Relaxed surfaces of HfCuGeAs (P4/nmm)

Miller indices refer to the conventional cell with roughly a = 3.7 Å, c = 9.6 Å. A slab's termination, or an adsorbate's site, needn't be the most stable one. Unless it was free, the lattice is the bulk crystal's, which may come from another functional.

A (112) slab (10 As, 10 Cu, 10 Ge and 10 Hf atoms), relaxed in r2SCAN:
40
Lattice="5.2149 0 0 0 10.9422 0 0 0 24.8381" pbc="T T F"
As 0 10.478 7.414
Ge 1.311 2.982 7.684
Ge 3.904 2.982 7.684
As 0 6.309 7.919
Cu 1.276 8.426 7.936
Cu 3.939 8.426 7.936
Hf 2.607 0.367 8.037
Hf 2.607 5.477 8.015
As 2.607 9.299 9.801
Hf 0 4.278 10.013
Ge 1.306 1.784 10.058
Ge 3.909 1.784 10.058
Cu 1.267 7.144 10.124
Cu 3.948 7.144 10.124
Hf 0 10.168 10.21
As 2.607 5.047 10.535
As 0 8.102 12.066
Hf 2.607 3.018 12.328
Ge 1.305 0.5 12.419
Ge 3.91 0.5 12.419
Cu 1.277 5.971 12.419
Cu 3.938 5.971 12.419
Hf 2.607 8.925 12.51
As 0 3.841 12.772
As 2.607 6.896 14.303
Hf 0 1.775 14.628
Cu 1.267 4.799 14.714
Cu 3.948 4.799 14.714
Hf 0 7.664 14.825
Ge 1.306 10.159 14.78
Ge 3.909 10.159 14.78
As 2.607 2.644 15.038
Hf 2.607 0.634 16.801
Hf 2.607 6.466 16.823
Cu 1.276 3.517 16.902
Cu 3.939 3.517 16.902
As 0 5.634 16.919
Ge 1.311 8.961 17.154
Ge 3.904 8.961 17.154
As 0 1.465 17.424

A (102) slab (8 As, 8 Cu, 8 Ge and 8 Hf atoms), relaxed in r2SCAN:
32
Lattice="3.6875 0 0 0 12.1213 0 0 0 25.2425" pbc="T T F"
Ge 0.922 2.044 7.349
As 0.922 5.712 7.803
Cu 0.922 8.109 7.826
Hf 0.922 11.444 7.924
As 2.766 9.539 8.316
Ge 2.766 1.144 8.914
Hf 2.766 3.915 8.85
Cu 2.766 6.909 8.969
Cu 0.922 5.917 10.372
Ge 0.922 12.04 10.506
Hf 0.922 9.176 10.557
As 0.922 3.457 10.847
As 2.766 7.309 11.424
Hf 2.766 1.611 11.812
Cu 2.766 4.818 11.869
Ge 2.766 10.895 11.882
Cu 0.922 3.72 13.374
Hf 0.922 6.926 13.431
Ge 0.922 9.764 13.36
As 0.922 1.229 13.818
As 2.766 5.08 14.396
Ge 2.766 8.619 14.737
Hf 2.766 11.483 14.686
Cu 2.766 2.621 14.87
Cu 0.922 1.629 16.273
Ge 0.922 7.393 16.328
Hf 0.922 4.622 16.392
As 0.922 11.12 16.926
Hf 2.766 9.215 17.319
Cu 2.766 0.429 17.416
As 2.766 2.825 17.44
Ge 2.766 6.493 17.893

A (105) slab (14 As, 14 Cu, 14 Ge and 14 Hf atoms), relaxed in r2SCAN:
56
Lattice="3.6875 0 0 0 20.7961 0 0 0 26.5024" pbc="T T F"
As 2.766 19.265 7.411
Hf 0.922 0.313 7.733
Ge 2.766 4.972 7.849
Ge 0.922 3.215 8.143
Cu 0.922 14.754 8.068
As 0.922 9.421 8.655
Cu 2.766 13.394 8.708
As 2.766 15.928 9.033
Hf 2.766 7.445 9.089
Hf 0.922 18.019 9.111
Cu 0.922 11.852 9.303
Ge 2.766 1.558 9.429
Cu 2.766 10.181 10.147
Ge 0.922 20.666 10.335
Hf 2.766 4.062 10.516
As 0.922 6.082 10.47
Hf 0.922 14.633 10.844
As 2.766 12.532 10.952
Cu 0.922 8.593 11.084
Ge 2.766 18.954 11.102
Ge 0.922 17.295 11.9
Cu 2.766 6.91 11.967
Hf 2.766 0.778 12.245
As 0.922 2.841 12.162
As 2.766 9.337 12.599
Hf 0.922 11.416 12.645
Ge 2.766 15.65 12.801
Cu 0.922 5.274 12.87
Cu 2.766 3.625 13.633
Ge 0.922 14.046 13.701
Hf 2.766 18.279 13.857
As 0.922 20.359 13.903
As 2.766 6.058 14.34
Hf 0.922 8.121 14.258
Cu 0.922 1.989 14.536
Ge 2.766 12.4 14.602
Cu 2.766 0.307 15.418
Ge 0.922 10.741 15.4
As 0.922 17.164 15.55
Hf 2.766 15.062 15.659
As 2.766 2.818 16.032
Hf 0.922 4.837 15.986
Ge 2.766 9.029 16.167
Cu 0.922 19.515 16.356
Ge 0.922 7.342 17.073
Cu 2.766 17.844 17.2
Hf 0.922 1.455 17.413
Hf 2.766 11.677 17.391
As 0.922 13.767 17.47
Cu 0.922 16.302 17.794
As 2.766 20.274 17.847
Ge 2.766 5.685 18.36
Cu 2.766 14.942 18.434
Ge 0.922 3.927 18.653
Hf 2.766 8.587 18.769
As 0.922 10.431 19.091

A (215) slab (18 As, 18 Cu, 18 Ge and 18 Hf atoms), relaxed in r2SCAN:
72
Lattice="8.2455 0 0 0 12.6698 0 0 0 25.9475" pbc="T T F"
As 2.187 0.063 7.412
Ge 7.183 8.849 7.466
Cu 1.483 2.331 7.685
Hf 8.094 11.595 7.729
As 6.214 5.323 8.324
Ge 1.283 9.228 8.322
As 6.957 1.181 8.573
Cu 5.512 3.053 8.564
Cu 7.951 3.625 8.739
Hf 0.306 6.579 8.721
Ge 3.732 9.764 8.776
Hf 4.474 12.608 8.863
Cu 2.013 4.089 9.357
Ge 6.209 10.307 9.427
As 2.874 6.401 9.507
Hf 5.36 7.621 9.753
As 3.678 2.295 9.935
Hf 1.233 0.98 9.955
Cu 4.493 4.68 10.115
Ge 0.44 10.845 10.212
Cu 6.974 5.088 10.734
Ge 2.92 11.367 10.77
As 7.804 7.515 11.003
Hf 2.081 8.677 11.014
Hf 6.17 2.002 11.225
As 0.395 3.27 11.248
Cu 1.242 5.644 11.369
Ge 5.359 11.955 11.418
Cu 3.669 6.212 11.967
Ge 7.842 12.52 12.028
As 4.546 8.545 12.219
Hf 7.019 9.823 12.27
Hf 2.869 3.089 12.436
As 5.34 4.336 12.479
Cu 6.146 6.688 12.632
Ge 2.065 0.372 12.654
Ge 4.531 0.91 13.293
Cu 0.45 7.264 13.316
As 1.257 9.616 13.469
Hf 3.727 10.863 13.511
Hf 7.823 4.129 13.678
As 2.05 5.407 13.729
Ge 7 1.431 13.92
Cu 2.927 7.74 13.98
Ge 1.238 1.997 14.53
Cu 5.354 8.308 14.579
As 6.202 10.682 14.7
Hf 0.427 11.95 14.722
Hf 4.516 5.275 14.933
As 7.038 6.437 14.944
Ge 3.676 2.585 15.178
Cu 7.868 8.864 15.214
Ge 6.156 3.107 15.736
Cu 2.104 9.272 15.833
Hf 5.363 0.302 15.993
As 2.919 11.657 16.012
Hf 1.236 6.331 16.194
As 3.723 7.55 16.44
Ge 0.388 3.645 16.521
Cu 4.583 9.863 16.59
Hf 2.122 1.344 17.084
Ge 2.864 4.188 17.171
Hf 6.29 7.373 17.227
Cu 6.89 10.327 17.208
As 7.885 0.101 17.375
Cu 1.085 10.899 17.383
Ge 5.313 4.724 17.626
As 0.383 8.629 17.623
Hf 6.748 2.357 18.218
Cu 5.114 11.621 18.263
As 4.409 1.22 18.535
Ge 7.659 5.103 18.482

A (213) slab (14 As, 14 Cu, 14 Ge and 14 Hf atoms), relaxed in r2SCAN:
56
Lattice="8.2455 0 0 -1.6491 10.8172 0 0 0 25.0399" pbc="T T F"
As 0.565 10.278 7.692
Ge -0.418 6.775 7.755
Hf 6.455 9.174 7.814
Cu 0.635 1.237 8.055
As 1.356 3.508 8.281
Ge 2.082 7.083 8.357
Cu 2.974 1.722 8.617
Ge 4.545 7.425 8.917
Hf 3.577 4.778 9.037
As 6.907 0.341 9.095
Hf 2.855 9.839 9.101
Cu 5.318 2.17 9.324
As 6.173 4.413 9.658
Cu 7.824 2.573 9.874
Ge 7.033 7.815 9.985
Hf 0.414 5.514 10.15
Hf -0.404 10.546 10.447
Cu 1.985 2.883 10.712
Ge 1.263 8.189 10.656
As 3.72 0.944 10.781
Cu 4.558 3.308 11.421
Ge 3.725 8.584 11.406
As 2.848 5.133 11.478
Hf 5.387 6.285 11.661
Hf 6.201 0.473 11.845
Cu 7.017 3.628 12.022
As 0.4 1.717 12.206
Ge 6.17 9.014 12.181
As -0.4 5.825 12.834
Ge 0.426 9.346 12.859
Cu 1.228 3.914 13.018
Hf 2.045 7.07 13.195
Hf 2.858 1.257 13.379
As 5.398 2.409 13.562
Cu 3.688 4.234 13.619
Ge 2.872 9.775 13.634
Cu 6.26 4.659 14.328
As 4.526 6.598 14.259
Ge 5.333 10.171 14.384
Hf 7.001 7.813 14.593
Hf 7.831 2.029 14.89
Ge -0.436 10.544 15.055
Cu 0.422 4.969 15.166
As 2.072 3.13 15.382
Cu 2.927 5.372 15.716
As 1.338 7.201 15.945
Hf 3.741 8.52 15.939
Hf 4.669 2.764 16.003
Ge 3.701 0.117 16.123
Cu 5.271 5.82 16.423
Ge 6.164 0.459 16.683
As 6.89 4.034 16.759
Cu -0.635 6.305 16.985
Hf 0.142 9.185 17.226
Ge 0.418 0.767 17.285
As 6.032 8.081 17.348

A (110) slab (8 As, 8 Cu, 8 Ge and 8 Hf atoms), relaxed in r2SCAN:
32
Lattice="5.2149 0 0 0 9.6196 0 0 0 25.4298" pbc="T T F"
As 2.607 7.93 7.505
Hf 0 7.228 7.899
Ge 1.302 4.832 8.728
Ge 3.913 4.832 8.728
Cu 1.294 9.577 8.861
Cu 3.921 9.577 8.861
As 2.607 1.762 9.832
Hf 0 2.67 10.096
Hf 2.607 7.037 10.194
As 0 7.954 10.334
Cu 1.368 0.092 11.425
Cu 3.847 0.092 11.425
Ge 1.291 4.838 11.358
Ge 3.924 4.838 11.358
Hf 2.607 2.636 12.557
As 0 1.725 12.65
As 2.607 7.894 12.78
Hf 0 6.983 12.872
Cu 1.239 9.528 14.004
Cu 3.976 9.528 14.004
Ge 1.316 4.781 14.072
Ge 3.899 4.781 14.072
As 2.607 1.666 15.096
Hf 0 2.582 15.236
Hf 2.607 6.949 15.333
As 0 7.858 15.598
Cu 1.313 0.043 16.569
Cu 3.902 0.043 16.569
Ge 1.305 4.788 16.702
Ge 3.91 4.788 16.702
Hf 2.607 2.392 17.531
As 0 1.689 17.925

A (113) slab (12 As, 12 Cu, 12 Ge and 12 Hf atoms), relaxed in r2SCAN:
48
Lattice="5.2149 0 0 2.6075 12.3986 0 0 0 27.1381" pbc="T T F"
As 2.61 0.5 7.506
Cu 5.223 10.523 7.879
Hf 5.218 1.071 8.257
Ge 1.294 3.763 8.397
Ge 3.925 3.761 8.396
Hf 5.215 6.223 9.152
As 2.607 6.958 9.241
Cu 3.976 9.007 9.372
Cu 6.46 9.004 9.378
As 2.609 11.092 9.545
Hf 5.216 11.935 10.147
Ge 1.305 2.132 10.493
Ge 3.912 2.132 10.493
Hf 2.608 4.616 10.921
As 5.215 5.28 11.549
Cu 6.545 7.45 11.487
Cu 3.882 7.453 11.487
As 5.215 9.572 11.604
Hf 2.607 10.332 12.16
Ge 1.302 0.444 12.546
Ge 3.913 0.444 12.546
Hf 5.216 2.927 12.948
As 2.608 3.675 13.547
Cu 1.325 5.818 13.57
Cu 3.89 5.818 13.568
As 2.607 7.962 13.591
Hf 5.214 8.71 14.19
Ge 3.913 11.193 14.592
Ge 6.516 11.192 14.592
Hf 2.608 1.304 14.978
As 5.215 2.065 15.535
As 5.215 6.357 15.589
Cu 1.333 4.184 15.651
Cu 3.885 4.187 15.651
Hf 2.607 7.021 16.217
Ge 3.909 9.505 16.645
Ge 6.518 9.504 16.645
Hf 2.606 12.1 16.991
As 2.606 0.545 17.593
Cu 1.239 2.63 17.766
Cu 3.97 2.633 17.761
As 2.607 4.679 17.897
Hf 5.215 5.414 17.986
Ge 3.92 7.874 18.741
Ge 6.505 7.875 18.742
Hf 5.212 10.566 18.882
Cu 5.207 1.114 19.259
As 2.605 11.137 19.632

A (111) slab (20 As, 20 Cu, 20 Ge and 20 Hf atoms), relaxed in r2SCAN:
80
Lattice="10.3021 0 0 -2.6398 10.0902 0 0 0 27.5832" pbc="T T F"
Ge 3.288 2.372 7.591
Ge 1.422 9.622 7.583
As 0.553 0.141 7.907
As -0.785 5.193 7.878
Hf 0.655 2.868 8.385
Hf -0.654 7.921 8.393
Cu 8.679 0.919 8.823
Cu 8.001 3.458 8.795
Cu 7.356 5.942 8.85
Cu 6.697 8.502 8.879
Hf 5.368 1.409 9.245
As 5.695 4.191 9.272
As 4.409 9.232 9.261
Hf 4.309 6.506 9.593
Ge 1.595 7.142 9.826
Ge 2.233 4.638 9.857
Ge 2.787 2.081 10.045
Ge 0.816 9.65 10.028
As 9.502 2.498 10.532
As 8.19 7.521 10.545
Hf 0.776 0.209 10.747
Hf -0.493 5.256 10.703
Cu 7.912 0.68 11.242
Cu 7.228 3.283 11.226
Cu 6.601 5.696 11.31
Cu 5.904 8.352 11.323
Hf 4.205 3.776 11.809
Hf 2.88 8.859 11.794
As 5.71 1.496 11.997
As 4.418 6.543 12.165
Ge 1.538 4.442 12.502
Ge 0.884 6.965 12.457
Ge 2.155 1.923 12.598
Ge 0.184 9.469 12.552
As 8.263 4.861 12.986
As 6.93 9.897 13.012
Hf -0.502 2.563 13.232
Hf -1.843 7.606 13.289
Cu 7.301 0.569 13.728
Cu 6.641 3.092 13.727
Cu 6.044 5.617 13.856
Cu 5.384 8.14 13.855
Hf 4.226 1.103 14.294
Hf 2.885 6.146 14.351
As 4.422 3.848 14.597
As 3.115 8.902 14.571
Ge 0.228 6.786 14.986
Ge -0.441 9.33 15.031
Ge 1.499 1.744 15.126
Ge 0.845 4.267 15.081
As 8.267 2.166 15.418
As 6.975 7.213 15.586
Hf 8.48 4.933 15.774
Hf 7.165 9.94 15.79
Cu 6.78 0.357 16.26
Cu 6.084 3.013 16.273
Cu 4.773 8.029 16.341
Cu 5.456 5.426 16.357
Hf 1.607 8.5 16.836
Hf 2.876 3.453 16.88
As 4.495 1.188 17.038
As 3.182 6.211 17.052
Ge -0.405 6.628 17.539
Ge -1.073 9.149 17.555
Ge 0.149 4.071 17.726
Ge 0.788 1.567 17.757
Hf 8.376 2.203 17.99
As 6.99 4.518 18.311
Hf 7.317 7.3 18.339
As 5.636 9.567 18.322
Cu 5.988 0.207 18.704
Cu 5.329 2.767 18.733
Cu 4.684 5.251 18.788
Cu 4.006 7.79 18.76
Hf 3.037 0.788 19.19
Hf 1.727 5.841 19.199
As 3.168 3.516 19.705
As 1.83 8.568 19.676
Ge -0.905 6.337 19.992
Ge -1.679 9.177 20

A (111) slab (10 As, 10 Cu, 10 Ge and 10 Hf atoms), relaxed in r2SCAN with the first 15 atoms held:
40
Lattice="5.2149 0 0 2.6075 9.9667 0 0 0 27.0186" pbc="T T F"
Hf 2.607 0.172 11.404
Cu 3.911 7.238 11.969
Cu 6.519 7.238 11.969
Hf 5.215 4.338 12.533
As 2.607 5.253 12.781
Ge 1.304 1.914 13.227
Ge 3.911 1.914 13.227
As 5.215 8.541 13.673
Hf 2.607 9.456 13.921
Cu 3.911 6.556 14.485
Cu 6.519 6.556 14.485
Hf 2.607 3.656 15.05
As 5.215 4.571 15.298
Ge 1.304 1.231 15.744
Ge 3.911 1.231 15.744
As 2.607 6.505 7.682
Hf 5.215 5.735 7.853
Ge 1.293 3.22 8.057
Ge 3.922 3.22 8.057
As 5.215 9.904 8.562
Hf 5.215 0.792 8.997
Cu 3.906 7.941 9.307
Cu 6.524 7.941 9.307
Hf 2.607 5.04 10.043
As 5.215 5.935 10.367
Ge 1.299 2.62 10.639
Ge 3.916 2.62 10.639
As 2.607 9.167 11.143
As 2.607 7.921 16.124
Hf 5.215 8.771 16.405
Cu 3.892 5.914 16.862
Cu 6.538 5.914 16.862
Hf 5.215 2.993 17.509
As 2.607 3.786 18.021
Ge 1.299 0.587 18.38
Ge 3.916 0.587 18.38
Hf 2.607 8.095 18.676
As 5.215 7.402 19.097
Cu 3.952 5.372 19.157
Cu 6.478 5.372 19.157

A (103) slab (10 As, 10 Cu, 10 Ge and 10 Hf atoms), relaxed in r2SCAN with the first 16 atoms held:
40
Lattice="3.6875 0 0 0 14.66 0 0 0 27.517" pbc="T T F"
As 0.922 4.499 11.473
Cu 0.922 7.008 11.548
Ge 2.766 14.338 11.548
Hf 2.766 2.485 11.967
Hf 0.922 10.139 12.339
Cu 2.766 5.616 12.758
As 2.766 8.125 12.833
Ge 0.922 12.946 12.758
As 0.922 1.716 13.893
Cu 0.922 4.225 13.968
Ge 2.766 11.555 13.968
Hf 2.766 14.363 14.387
Hf 0.922 7.356 14.759
Cu 2.766 2.834 15.178
Ge 0.922 10.164 15.178
As 2.766 5.343 15.253
Ge 0.922 3.751 7.733
Hf 0.922 0.903 7.769
As 2.766 13.704 7.906
As 0.922 7.284 8.957
Ge 2.766 2.586 9.076
Cu 0.922 9.64 9.43
Hf 2.766 5.304 9.601
Hf 0.922 12.924 9.864
Cu 2.766 8.228 10.316
As 2.766 10.883 10.292
Ge 0.922 1.08 10.405
Ge 2.766 8.776 16.343
As 0.922 13.626 16.276
Cu 0.922 1.47 16.421
Hf 2.766 11.649 16.821
Hf 0.922 4.451 17.106
Ge 0.922 7.204 17.642
Cu 2.766 0.003 17.701
As 2.766 2.454 17.732
Cu 0.922 13.314 18.652
Ge 2.766 6.002 18.972
Hf 2.766 8.805 18.981
As 0.922 10.73 19.042
Cu 2.766 12.145 19.548

A (203) slab (14 As, 14 Cu, 14 Ge and 14 Hf atoms), relaxed in r2SCAN:
56
Lattice="3.6875 0 0 0 22.1928 0 0 0 26.288" pbc="T T F"
Ge 0.922 2.794 7.479
As 0.922 6.623 7.617
Hf 0.922 0.142 8.359
Cu 2.766 7.791 8.58
Cu 0.922 18.955 8.662
Hf 2.766 4.826 8.759
Ge 0.922 12.777 8.898
As 0.922 16.546 8.896
As 2.766 20.465 8.951
Ge 2.766 2.07 9.131
Hf 0.922 10.107 9.821
Cu 2.766 17.86 9.893
Cu 0.922 6.917 10.104
Hf 2.766 14.844 10.143
Ge 2.766 12.079 10.551
As 0.922 4.556 10.8
Ge 0.922 1.032 10.854
As 2.766 8.465 10.894
Hf 0.922 20.381 11.216
Cu 0.922 17.084 11.411
Cu 2.766 6.035 11.686
Hf 2.766 2.852 11.982
As 0.922 14.692 12.163
Ge 2.766 0.046 12.349
Ge 0.922 11.121 12.348
As 2.766 18.621 12.273
Hf 0.922 8.335 12.914
Cu 2.766 16.204 13.007
Cu 0.922 5.138 13.281
Hf 2.766 13.006 13.374
Ge 2.766 10.221 13.94
Ge 0.922 21.295 13.939
As 0.922 2.72 14.015
As 2.766 6.65 14.125
Hf 0.922 18.49 14.306
Cu 0.922 15.307 14.602
Cu 2.766 4.258 14.877
Hf 2.766 0.96 15.072
As 0.922 12.877 15.394
Ge 2.766 20.309 15.434
As 2.766 16.786 15.488
Ge 0.922 9.263 15.737
Hf 0.922 6.498 16.145
Cu 2.766 14.425 16.184
Cu 0.922 3.481 16.395
Hf 2.766 11.235 16.467
Ge 0.922 19.272 17.157
As 0.922 0.877 17.337
As 2.766 4.795 17.392
Ge 2.766 8.564 17.39
Hf 0.922 16.516 17.529
Cu 2.766 2.386 17.626
Cu 0.922 13.551 17.708
Hf 2.766 21.2 17.929
As 2.766 14.718 18.671
Ge 2.766 18.548 18.809
